Relaxed surfaces of Sr2Ir3Sb (R-3m)

Miller indices refer to the conventional cell with roughly a = 5.8 Å, c = 12.8 Å. A slab's termination, or an adsorbate's site, needn't be the most stable one. Unless it was free, the lattice is the bulk crystal's, which may come from another functional.

A (0001) slab (24 Ir, 8 Sb and 16 Sr atoms), relaxed in r2SCAN:
48
Lattice="5.7237 0 0 0 9.9137 0 0 0 32.6498" pbc="T T F"
Sb 0 9.899 7.933
Sr 2.862 1.863 8.085
Sr 0 6.338 8.234
Ir 0 1.94 9.673
Ir 1.573 8.931 9.738
Ir 4.151 8.931 9.738
Ir 1.589 4.155 9.936
Ir 4.134 4.155 9.936
Ir 2.862 6.533 9.914
Sr 2.862 1.596 11.375
Sr 0 6.627 11.448
Sb 0 3.37 11.997
Sb 2.862 8.212 12.097
Sr 0 0.014 12.397
Sr 2.862 4.933 12.664
Ir 2.862 0.06 14.089
Ir 1.375 2.409 14.143
Ir 4.349 2.409 14.143
Ir 0 4.952 14.173
Ir 1.375 7.468 14.155
Ir 4.348 7.468 14.155
Sr 0 9.898 15.746
Sr 2.862 4.958 15.772
Sb 2.862 1.699 16.3
Sb 0 6.562 16.35
Sr 0 3.303 16.877
Sr 2.862 8.278 16.904
Ir 1.486 0.794 18.495
Ir 4.237 0.794 18.495
Ir 2.862 3.309 18.477
Ir 1.487 5.853 18.506
Ir 4.237 5.853 18.506
Ir 0 8.201 18.561
Sr 0 3.329 19.986
Sr 2.862 8.248 20.253
Sb 0 0.049 20.553
Sb 2.862 4.892 20.653
Sr 2.862 1.635 21.201
Sr 0 6.665 21.275
Ir 0 1.728 22.736
Ir 1.273 4.106 22.714
Ir 4.451 4.106 22.714
Ir 1.289 9.244 22.912
Ir 4.435 9.244 22.912
Ir 2.862 6.322 22.977
Sr 2.862 1.923 24.416
Sr 0 6.399 24.565
Sb 2.862 8.277 24.717

A (0001) slab (12 Ir, 4 Sb and 8 Sr atoms), relaxed in r2SCAN with the first 12 atoms held:
24
Lattice="5.7237 0 0 -2.8618 4.9569 0 0 0 32.0837" pbc="T T F"
Sb 0 3.305 12.012
Sr 0 0 12.579
Ir 2.862 0 14.169
Ir -1.431 2.478 14.169
Ir 1.431 2.478 14.169
Sr 0 0 15.759
Sb 2.862 1.652 16.325
Sr 0 3.305 16.891
Ir 1.431 0.826 18.481
Ir 4.293 0.826 18.481
Ir 2.862 3.305 18.481
Sr 0 3.305 20.071
Sb 0 0 7.866
Sr 2.862 1.652 8.053
Ir 0 1.764 9.761
Ir -1.334 4.075 9.761
Ir 1.334 4.075 9.761
Sr 2.862 1.652 11.372
Sb 0 0 20.717
Sr 2.862 1.652 21.139
Ir 0 1.777 22.747
Ir -1.323 4.068 22.747
Ir 1.323 4.068 22.747
Sr 2.862 1.652 24.341

A (10-17) slab (36 Ir, 12 Sb and 24 Sr atoms), relaxed in r2SCAN:
72
Lattice="11.4474 0 0 -2.8618 12.3438 0 0 0 25.7904" pbc="T T F"
Sr 5.726 9.351 7.56
Sr -0.001 9.437 7.725
Ir 7.879 11.58 8.148
Ir 3.583 11.589 8.155
Ir 8.596 0.261 8.477
Sb 5.722 6.176 8.546
Sb -0.001 6.167 8.576
Sr -0.083 2.469 8.724
Sr 5.806 2.478 8.717
Ir -1.248 12.118 8.703
Ir 1.259 12.121 8.705
Sr 2.871 5.004 9.511
Sr 8.576 5.026 9.531
Ir 2.821 9.728 9.498
Ir 8.625 9.714 9.495
Sb 2.865 1.608 10.248
Ir -1.364 7.74 10.243
Ir 1.37 7.749 10.228
Ir 4.351 7.743 10.246
Ir 7.085 7.73 10.263
Sb 8.58 1.651 10.576
Sr 5.722 10.517 10.844
Ir 0.027 5.191 11.038
Ir 5.701 5.226 11.029
Sr 0.001 10.497 11.104
Sr 0.008 0.039 11.387
Sr 5.714 0.043 11.396
Ir 1.383 3.008 11.885
Ir 4.342 3.023 11.876
Ir 6.979 3.081 11.89
Ir 10.19 3.056 11.906
Sb 2.907 9.047 12.09
Sb 8.539 9.056 12.083
Sr 2.861 5.855 12.635
Sr 8.587 5.878 12.651
Ir 8.6 0.511 12.928
Ir 2.848 0.829 12.862
Sr -0.001 7.806 13.14
Sr 5.724 7.829 13.156
Sb 0.046 4.628 13.707
Sb 5.678 4.637 13.7
Ir -1.604 10.628 13.884
Ir 1.606 10.603 13.9
Ir 4.243 10.661 13.914
Ir 7.203 10.676 13.906
Sr -0.008 1.301 14.404
Sr 5.734 1.297 14.395
Sr 8.584 3.187 14.686
Ir 2.884 8.458 14.762
Ir 8.559 8.493 14.752
Sr 2.864 3.168 14.947
Sb 0.005 12.033 15.215
Ir 4.234 5.942 15.544
Ir 9.949 5.944 15.547
Ir 1.501 5.954 15.527
Sb 5.72 12.076 15.543
Ir 7.215 5.935 15.562
Ir -0.039 3.97 16.295
Ir 5.765 3.957 16.292
Sr 0.01 8.659 16.26
Sr 5.715 8.68 16.28
Ir 7.327 1.563 17.086
Ir 9.834 1.566 17.088
Sr 2.779 11.206 17.074
Sr 8.668 11.216 17.066
Sb 2.863 7.508 17.244
Sb 8.586 7.517 17.214
Ir 2.852 1.079 17.313
Ir 0.707 2.104 17.642
Ir 5.003 2.095 17.635
Sr 8.587 4.248 18.065
Sr 2.859 4.333 18.231
